Relaxed structures: Pmmn Cu3Sn(100) on P21/c Pd7Se2(100)

2 cells of Cu3Sn(100) on 1 of Pd7Se2(100), with [010] along [010]; the film is strained by −0.6% and −1.8% in the plane and +1.3% along its normal. The learned potential PET-MAD placed the film on the substrate, for up to three pairs of terminations. DFT then relaxed up to 6 Å on each side of the interface, with the rest of the substrate held and the rest of the film rigid, and the same atoms of each slab alone.

The strained slab of Pmmn Cu3Sn(100) alone (36 Cu and 12 Sn atoms), relaxed in r2SCAN+rVV10:
48
Lattice="5.3641 0 0 0 9.4575 0 0 0 25.6" pbc="T T F"
Sn 4.03 2.92 7.113
Sn 4.03 7.648 7.113
Cu 0.008 0.533 7.421
Cu 2.687 0.533 7.421
Cu 1.348 3.044 7.406
Cu 0.008 5.263 7.421
Cu 2.687 5.262 7.421
Cu 1.348 7.772 7.406
Cu 4.03 1.302 9.5
Sn 1.348 1.408 9.529
Cu 2.743 3.753 9.523
Cu 5.317 3.754 9.523
Cu 4.03 6.03 9.5
Sn 1.348 6.137 9.53
Cu 2.743 8.482 9.523
Cu 5.317 8.482 9.523
Cu 2.704 0.517 11.684
Cu 5.356 0.518 11.684
Sn 4.03 2.87 11.729
Cu 1.347 3.088 11.687
Cu 2.705 5.246 11.684
Cu 5.356 5.247 11.684
Sn 4.029 7.598 11.729
Cu 1.347 7.817 11.688
Sn 1.349 1.408 13.85
Sn 1.349 6.136 13.85
Cu 4.03 1.221 13.894
Cu 0.015 3.779 13.879
Cu 2.678 3.78 13.879
Cu 4.03 5.949 13.894
Cu 0.015 8.508 13.879
Cu 2.678 8.509 13.879
Cu 0.056 0.56 16.04
Cu 2.641 0.561 16.041
Sn 4.03 2.925 16.024
Cu 1.348 3.012 16.026
Cu 0.056 5.289 16.04
Cu 2.641 5.29 16.041
Cu 1.348 7.74 16.026
Sn 4.03 7.654 16.024
Cu 4.03 1.261 18.126
Cu 0.033 3.775 18.118
Cu 2.663 3.777 18.119
Cu 4.03 5.99 18.126
Cu 0.033 8.503 18.118
Cu 2.663 8.506 18.119
Sn 1.346 1.401 18.457
Sn 1.346 6.13 18.457

The interface (36 Cu, 42 Pd, 12 Se and 12 Sn atoms), relaxed in r2SCAN+rVV10:
102
Lattice="5.3641 0 0 0 9.4575 0 0 0 43.2" pbc="T T F"
Pd 3.382 4.112 7.393
Pd 4.662 8.841 7.399
Se 3.875 1.738 7.876
Se 4.167 6.464 7.874
Pd 2.077 0.107 8.091
Pd 0.602 4.836 8.087
Pd 1.878 2.635 9.22
Pd 0.803 7.362 9.221
Pd 5.337 0.693 9.691
Pd 2.706 5.422 9.686
Pd 4.533 3.337 9.928
Pd 3.51 8.064 9.929
Se 1.191 4.108 11.068
Se 1.489 8.836 11.068
Pd 3.129 1.241 11.233
Pd 4.913 5.97 11.234
Pd 0.564 1.916 12.214
Pd 2.117 6.646 12.213
Pd 3.213 3.844 12.506
Pd 4.833 8.573 12.506
Pd 0.433 4.492 13.479
Pd 2.249 9.221 13.479
Se 3.905 1.605 13.587
Se 4.141 6.334 13.587
Pd 1.84 2.347 14.707
Pd 0.842 7.075 14.707
Pd 0 0.358 15.11
Pd 2.682 5.087 15.11
Pd 4.522 3.098 15.512
Pd 3.524 7.826 15.512
Se 1.223 3.839 16.633
Se 1.459 8.568 16.633
Pd 3.115 0.952 16.741
Pd 4.931 5.681 16.741
Pd 0.531 1.6 17.714
Pd 2.151 6.329 17.714
Pd 3.201 3.529 18.008
Pd 4.845 8.265 18.009
Pd 0.351 4.15 19.008
Pd 2.329 8.878 19.008
Se 3.838 1.375 19.133
Se 4.214 6.112 19.13
Pd 1.836 2.13 20.286
Pd 0.849 6.86 20.29
Pd 0.025 0.115 20.483
Pd 2.663 4.846 20.474
Pd 4.454 2.835 21.113
Pd 3.592 7.565 21.114
Se 1.135 3.838 22.077
Se 1.553 8.568 22.09
Pd 3.68 0.523 22.656
Pd 4.374 5.251 22.65
Pd 1 1.425 22.933
Pd 1.691 6.146 22.932
Sn 4.061 2.819 24.088
Sn 4.002 7.545 24.084
Cu 5.14 0.382 24.939
Cu 2.539 0.577 24.916
Cu 1.417 3.056 24.875
Cu 2.918 5.113 24.938
Cu 0.154 5.299 24.913
Cu 1.283 7.785 24.871
Cu 5.307 3.715 26.863
Cu 2.754 8.444 26.861
Cu 3.951 1.235 26.982
Sn 1.253 1.354 26.983
Cu 2.721 3.68 26.953
Cu 4.109 5.963 26.982
Sn 1.441 6.083 26.979
Cu 5.341 8.408 26.951
Cu 2.67 0.482 29.129
Cu 5.335 0.474 29.143
Sn 4.041 2.85 29.13
Cu 1.353 3.058 29.122
Cu 0.027 5.212 29.129
Cu 2.726 5.204 29.142
Sn 4.019 7.579 29.129
Cu 1.344 7.785 29.121
Cu 4.031 1.183 31.326
Sn 1.35 1.371 31.282
Cu 0.016 3.742 31.312
Cu 2.679 3.743 31.312
Cu 4.031 5.912 31.326
Sn 1.35 6.099 31.282
Cu 0.016 8.471 31.312
Cu 2.679 8.472 31.312
Cu 0.056 0.523 33.473
Cu 2.641 0.524 33.474
Sn 4.031 2.888 33.456
Cu 1.348 2.975 33.459
Cu 0.056 5.252 33.473
Cu 2.641 5.253 33.474
Sn 4.031 7.617 33.456
Cu 1.348 7.703 33.459
Cu 4.031 1.224 35.559
Cu 0.034 3.737 35.551
Cu 2.663 3.74 35.552
Cu 4.031 5.952 35.559
Cu 0.034 8.466 35.551
Cu 2.663 8.469 35.552
Sn 1.346 1.364 35.889
Sn 1.346 6.093 35.889

The interface (36 Cu, 42 Pd, 12 Se and 12 Sn atoms), relaxed in r2SCAN+rVV10:
102
Lattice="5.3641 0 0 0 9.4575 0 0 0 43.2" pbc="T T F"
Se 4.529 1.101 7.503
Se 3.507 5.827 7.498
Pd 0.805 2.806 7.955
Pd 3.454 3.354 7.993
Pd 1.866 7.536 7.95
Pd 4.585 8.082 8
Pd 2.541 0.653 8.741
Pd 0.133 5.386 8.74
Pd 0.025 0.749 9.823
Pd 2.648 5.477 9.819
Pd 1.996 2.767 10.303
Pd 0.686 7.497 10.303
Pd 4.646 3.411 10.536
Pd 3.398 8.136 10.538
Se 1.248 4.528 11.672
Se 1.433 9.259 11.671
Pd 3.437 1.179 11.778
Pd 4.607 5.907 11.776
Pd 0.531 1.958 12.739
Pd 2.151 6.687 12.739
Pd 3.213 3.844 13.086
Pd 4.833 8.573 13.086
Pd 0.433 4.492 14.06
Pd 2.249 9.221 14.06
Se 3.905 1.605 14.168
Se 4.141 6.334 14.168
Pd 1.84 2.347 15.288
Pd 0.842 7.075 15.288
Pd 0 0.358 15.691
Pd 2.682 5.087 15.691
Pd 4.522 3.098 16.093
Pd 3.524 7.826 16.093
Se 1.223 3.839 17.213
Se 1.459 8.568 17.213
Pd 3.115 0.952 17.322
Pd 4.931 5.681 17.322
Pd 0.523 1.587 18.227
Pd 2.161 6.32 18.227
Pd 3.216 3.533 18.602
Pd 4.828 8.248 18.597
Se 3.922 1.319 19.697
Pd 0.355 4.178 19.661
Se 4.115 6.034 19.707
Pd 2.331 8.908 19.659
Pd 0.894 6.819 20.648
Pd 1.785 2.087 20.653
Pd 5.329 0.036 21.209
Pd 2.704 4.763 21.235
Pd 4.493 2.658 21.738
Pd 3.544 7.385 21.738
Pd 2.867 0.474 22.557
Pd 5.183 5.21 22.556
Se 1.268 8.085 22.75
Se 1.39 3.343 22.756
Sn 3.89 6.505 24.45
Sn 4.121 1.78 24.463
Cu 1.439 1.611 24.714
Cu 2.644 4.15 24.73
Cu 1.209 6.346 24.713
Cu 5.357 8.874 24.724
Cu 5.28 4.146 24.863
Cu 2.721 8.868 24.863
Cu 5.347 0.895 26.802
Cu 3.97 3.397 26.847
Cu 2.661 5.627 26.802
Cu 4.035 8.124 26.845
Cu 2.714 0.923 26.871
Sn 1.302 3.261 26.916
Cu 5.293 5.653 26.871
Sn 1.337 7.989 26.916
Cu 1.322 1.561 29.029
Sn 4.015 1.786 29.032
Cu 2.675 4.147 29.032
Cu 1.319 6.29 29.03
Sn 3.99 6.515 29.032
Cu 5.33 8.876 29.033
Cu 5.312 4.152 29.055
Cu 2.693 8.881 29.054
Cu 2.651 0.879 31.214
Cu 5.351 0.88 31.214
Sn 1.321 3.251 31.184
Cu 4.003 3.438 31.228
Cu 2.651 5.607 31.214
Cu 5.351 5.609 31.214
Sn 1.321 7.98 31.184
Cu 4.003 8.167 31.228
Cu 1.32 1.647 33.361
Sn 4.003 1.734 33.358
Cu 0.028 4.099 33.375
Cu 2.613 4.098 33.375
Cu 1.32 6.376 33.361
Sn 4.003 6.463 33.358
Cu 0.028 8.828 33.375
Cu 2.613 8.826 33.375
Cu 0.005 0.884 35.453
Cu 2.635 0.882 35.453
Cu 4.003 3.398 35.461
Cu 0.005 5.613 35.453
Cu 2.635 5.611 35.453
Cu 4.003 8.127 35.461
Sn 1.318 3.258 35.791
Sn 1.318 7.987 35.791
